Crystal record: Cd2HgIn3Sb3S3 (Cm)

Cd2HgIn3Sb3S3 was derived from CdInSbS (R3m; itself a constructed crystal) by replacing 33.3% of the Cd by Hg in an ordered pattern.

Method
Our DFT code relaxed the cell in r2SCAN, with our DFT code's soft PAW datasets, plane waves to 500 eV, Gaussian smearing of 0.02 eV. A copy was also relaxed with the hybrid HSE06 (our DFT code) and PBEsol (our DFT code).

Computing times, on virtual CPUs of a shared Intel Xeon server
Method | k-points | One run
r2SCAN (our DFT code) | 4×4×4 | 2.5 min on 1 CPU
PBEsol (our DFT code) | 4×4×4 | 1.8 min on 1 CPU
TPSS (VASP) | 4×4×4 | not given
HSE06 (our DFT code) | 2×2×2 | 2.6 min on 1 CPU
One run is the wall time to compute the 12-atom cell from scratch, at fixed geometry with those k-points, plus any analysis of its bands, orbitals and charges, which differs between methods. Semilocal runs correct the energies, forces and stresses of HSE06 (our DFT code) for a coarse k-mesh, and a single run's time leaves them out.

Spin-orbit coupling is left out of the properties listed below, though the crystal holds Hg and Sb. The formation energy's elemental references include the S8 molecule. The HSE06 k-mesh is coarse, which can put its gap about 0.1 eV off.

Structure
data_Cd2HgIn3Sb3S3
_symmetry_space_group_name_H-M 'Cm'
_symmetry_Int_Tables_number 8
_cell_length_a 7.713
_cell_length_b 13.383
_cell_length_c 7.579
_cell_angle_alpha 90
_cell_angle_beta 109.79
_cell_angle_gamma 90
loop_
_atom_site_label
_atom_site_fract_x
_atom_site_fract_y
_atom_site_fract_z
S1 0.3706 0.3311 0.1151
S2 0.3752 0 0.1155
Hg1 0.9945 0 0.973
Cd1 0.0049 0.3332 0.0132
In1 0.4929 0.3298 0.4684
In2 0.4794 0 0.4687
Sb1 0.3726 0.167 0.6193
Sb2 0.8624 0 0.5918

Properties
Band gap (eV): r2SCAN gives 0.00, HSE06 gives 0.25, PBEsol gives 0.00
Formation energy (eV/atom): r2SCAN gives −0.395, HSE06 gives −0.374, PBEsol gives −0.240
Volume per atom (Å³): r2SCAN gives 30.67, HSE06 gives 30.65, PBEsol gives 29.92
Bulk modulus (GPa): PBEsol gives 46
Shear modulus (GPa): PBEsol gives 17
Debye temperature from elasticity (K): PBEsol gives 188

It has no band gap in r2SCAN.

Stability
At 0 K, r2SCAN finds no imaginary vibration at the zone centre.